Relaxed structures: Fm-3m Au(110) on P4/mcc NbTe4(100)

12 cells of Au(110) on 3 of NbTe4(100), with [1-1-1] along [001]; the film is strained by −2.5% and −3.2% in the plane and +4.7% along its normal. The learned potential PET-MAD placed the film on the substrate, for up to three pairs of terminations. DFT then relaxed up to 6 Å on each side of the interface, with the rest of the substrate held and the rest of the film rigid, and the same atoms of each slab alone.

The interface (Au96Nb12Te48), relaxed in r2SCAN+rVV10:
156
Lattice="0 6.8945 0 -19.6489 0 0 0 0 38.4" pbc="T T F"
Te -19.015 3.455 7.525
Te -12.465 3.455 7.525
Te -5.915 3.455 7.525
Te -13.739 6.892 7.525
Te -7.19 6.892 7.525
Te -0.64 6.892 7.525
Te -17.587 -0.001 8.608
Te -11.037 -0.001 8.608
Te -4.488 -0.001 8.608
Te -15.165 3.453 8.606
Te -8.615 3.453 8.606
Te -2.065 3.453 8.606
Nb -13.1 1.731 9.735
Nb -6.55 1.731 9.735
Nb -0.001 1.731 9.735
Nb -13.101 5.178 9.738
Nb -6.551 5.178 9.738
Nb -0.001 5.178 9.738
Te -15.247 0.003 10.604
Te -8.698 0.003 10.604
Te -2.148 0.003 10.604
Te -17.501 3.452 10.6
Te -10.951 3.452 10.6
Te -4.401 3.452 10.6
Te -18.619 0.003 11.844
Te -12.069 0.003 11.844
Te -5.519 0.003 11.844
Te -14.132 3.447 11.844
Te -7.583 3.447 11.844
Te -1.033 3.447 11.844
Te -0.969 0.163 14.002
Te -12.151 3.364 14.013
Te -18.732 3.604 14.008
Te -14.04 6.812 14.007
Te -7.49 6.82 14.042
Te -5.643 3.372 14.078
Te -17.525 0.159 15.139
Te -15.236 3.372 15.153
Te -8.71 3.361 15.226
Te -2.171 3.597 15.327
Te -11.001 6.801 15.278
Te -4.429 6.842 15.277
Nb -13.127 1.634 16.145
Nb 0 1.927 16.146
Nb -13.129 5.056 16.136
Nb 0.001 5.364 16.117
Nb -6.573 1.573 16.2
Nb -6.574 5.121 16.189
Te -2.099 0.149 17.082
Te -17.518 3.616 17.11
Te -15.235 6.819 17.116
Te -11.038 3.337 17.18
Te -4.474 3.431 17.235
Te -8.729 6.794 17.205
Te -18.618 0.184 18.155
Te -14.127 3.346 18.232
Te -7.565 3.36 18.182
Te -12.385 6.834 18.431
Te -0.672 3.643 18.452
Te -5.893 6.824 18.512
Au -3.411 0.003 19.513
Au -17.99 4.125 20.148
Au -3.139 4.147 20.084
Au -9.627 6.629 20.132
Au -16.239 1.94 20.16
Au -14.566 6.586 20.156
Au -11.209 2.018 20.253
Au -6.351 2.105 20.362
Au -12.863 4.245 20.409
Au -1.524 1.852 20.464
Au -19.634 6.449 20.509
Au -8.042 4.399 20.582
Au -15.476 4.234 21.599
Au -16.998 6.508 21.583
Au -3.982 1.88 21.724
Au -5.413 4.39 21.665
Au -7.129 6.67 21.736
Au -18.62 1.912 21.79
Au -13.781 1.938 21.756
Au -8.875 1.954 21.782
Au -10.488 4.305 21.806
Au -12.083 6.59 21.78
Au -0.683 4.164 21.902
Au -2.371 6.42 21.95
Au -14.597 6.514 23.222
Au -16.198 1.933 23.255
Au -11.318 1.971 23.313
Au -6.381 2.006 23.296
Au -12.985 4.249 23.303
Au -3.152 4.164 23.344
Au -17.812 4.256 23.267
Au -4.799 6.548 23.327
Au -9.658 6.571 23.311
Au -1.476 1.894 23.382
Au -7.987 4.303 23.36
Au -19.43 6.527 23.36
Au -13.778 1.934 24.785
Au -3.952 1.923 24.817
Au -18.625 1.953 24.798
Au -8.845 1.972 24.794
Au -15.397 4.239 24.787
Au -0.643 4.231 24.831
Au -10.498 4.259 24.811
Au -5.569 4.252 24.826
Au -16.995 6.543 24.795
Au -12.142 6.548 24.797
Au -2.299 6.515 24.834
Au -7.219 6.575 24.822
Au -16.213 1.947 26.321
Au -11.3 1.947 26.321
Au -6.388 1.947 26.321
Au -1.476 1.947 26.321
Au -17.85 4.245 26.321
Au -12.938 4.245 26.321
Au -8.026 4.245 26.321
Au -3.113 4.245 26.321
Au -19.488 6.544 26.321
Au -14.575 6.544 26.321
Au -9.663 6.544 26.321
Au -4.751 6.544 26.321
Au -18.669 1.947 27.833
Au -13.756 1.947 27.833
Au -8.844 1.947 27.833
Au -3.932 1.947 27.833
Au -15.394 4.245 27.833
Au -10.482 4.245 27.833
Au -5.569 4.245 27.833
Au -0.657 4.245 27.833
Au -17.031 6.543 27.833
Au -12.119 6.543 27.833
Au -7.207 6.543 27.833
Au -2.295 6.543 27.833
Au -16.212 1.946 29.437
Au -11.3 1.946 29.437
Au -6.387 1.946 29.437
Au -1.475 1.946 29.437
Au -17.849 4.244 29.437
Au -12.937 4.244 29.437
Au -8.025 4.244 29.437
Au -3.112 4.244 29.437
Au -19.487 6.542 29.437
Au -14.574 6.542 29.437
Au -9.662 6.542 29.437
Au -4.75 6.542 29.437
Au -18.666 1.947 30.831
Au -13.754 1.947 30.831
Au -8.842 1.947 30.831
Au -3.93 1.947 30.831
Au -15.391 4.245 30.831
Au -10.479 4.245 30.831
Au -5.567 4.245 30.831
Au -0.655 4.245 30.831
Au -17.029 6.543 30.831
Au -12.117 6.543 30.831
Au -7.204 6.543 30.831
Au -2.292 6.543 30.831

The strained slab of Fm-3m Au(110) alone (Au96), relaxed in r2SCAN+rVV10:
96
Lattice="0 6.8945 0 -19.6489 0 0 0 0 24" pbc="T T F"
Au -16.222 1.945 6.761
Au -11.31 1.945 6.761
Au -6.398 1.945 6.761
Au -1.486 1.945 6.761
Au -17.86 4.243 6.761
Au -12.947 4.243 6.761
Au -8.035 4.243 6.761
Au -3.123 4.243 6.761
Au -19.497 6.541 6.761
Au -14.585 6.541 6.761
Au -9.673 6.541 6.761
Au -4.761 6.541 6.761
Au -18.678 1.945 8.153
Au -13.766 1.945 8.153
Au -8.854 1.945 8.153
Au -3.942 1.945 8.153
Au -15.404 4.243 8.153
Au -10.491 4.243 8.153
Au -5.579 4.243 8.153
Au -0.667 4.243 8.153
Au -17.041 6.541 8.153
Au -12.129 6.541 8.153
Au -7.217 6.541 8.153
Au -2.304 6.541 8.153
Au -16.222 1.944 9.754
Au -11.31 1.944 9.754
Au -6.398 1.944 9.754
Au -1.486 1.944 9.754
Au -17.86 4.242 9.754
Au -12.948 4.242 9.754
Au -8.035 4.242 9.754
Au -3.123 4.242 9.754
Au -19.497 6.54 9.754
Au -14.585 6.54 9.754
Au -9.673 6.54 9.754
Au -4.761 6.54 9.754
Au -18.678 1.944 11.23
Au -13.766 1.944 11.23
Au -8.854 1.944 11.23
Au -3.942 1.944 11.23
Au -15.404 4.242 11.23
Au -10.491 4.242 11.23
Au -5.579 4.242 11.23
Au -0.667 4.242 11.23
Au -17.041 6.54 11.23
Au -12.129 6.54 11.23
Au -7.217 6.54 11.23
Au -2.304 6.54 11.23
Au -16.222 1.943 12.773
Au -11.31 1.943 12.773
Au -6.398 1.943 12.773
Au -1.486 1.943 12.773
Au -17.86 4.242 12.773
Au -12.947 4.242 12.773
Au -8.035 4.242 12.773
Au -3.123 4.242 12.773
Au -19.497 6.54 12.773
Au -14.585 6.54 12.773
Au -9.673 6.54 12.773
Au -4.76 6.54 12.773
Au -18.678 1.943 14.284
Au -13.766 1.943 14.284
Au -8.854 1.943 14.284
Au -3.942 1.943 14.284
Au -15.403 4.241 14.284
Au -10.491 4.241 14.284
Au -5.579 4.241 14.284
Au -0.667 4.241 14.284
Au -17.041 6.539 14.284
Au -12.129 6.539 14.284
Au -7.216 6.539 14.284
Au -2.304 6.539 14.284
Au -16.221 1.942 15.889
Au -11.309 1.942 15.889
Au -6.397 1.942 15.889
Au -1.485 1.942 15.889
Au -17.859 4.24 15.889
Au -12.946 4.24 15.889
Au -8.034 4.24 15.889
Au -3.122 4.24 15.889
Au -19.496 6.538 15.889
Au -14.584 6.538 15.889
Au -9.672 6.538 15.889
Au -4.759 6.538 15.889
Au -18.676 1.943 17.282
Au -13.764 1.943 17.282
Au -8.851 1.943 17.282
Au -3.939 1.943 17.282
Au -15.401 4.241 17.282
Au -10.489 4.241 17.282
Au -5.577 4.241 17.282
Au -0.664 4.241 17.282
Au -17.038 6.539 17.282
Au -12.126 6.539 17.282
Au -7.214 6.539 17.282
Au -2.302 6.539 17.282
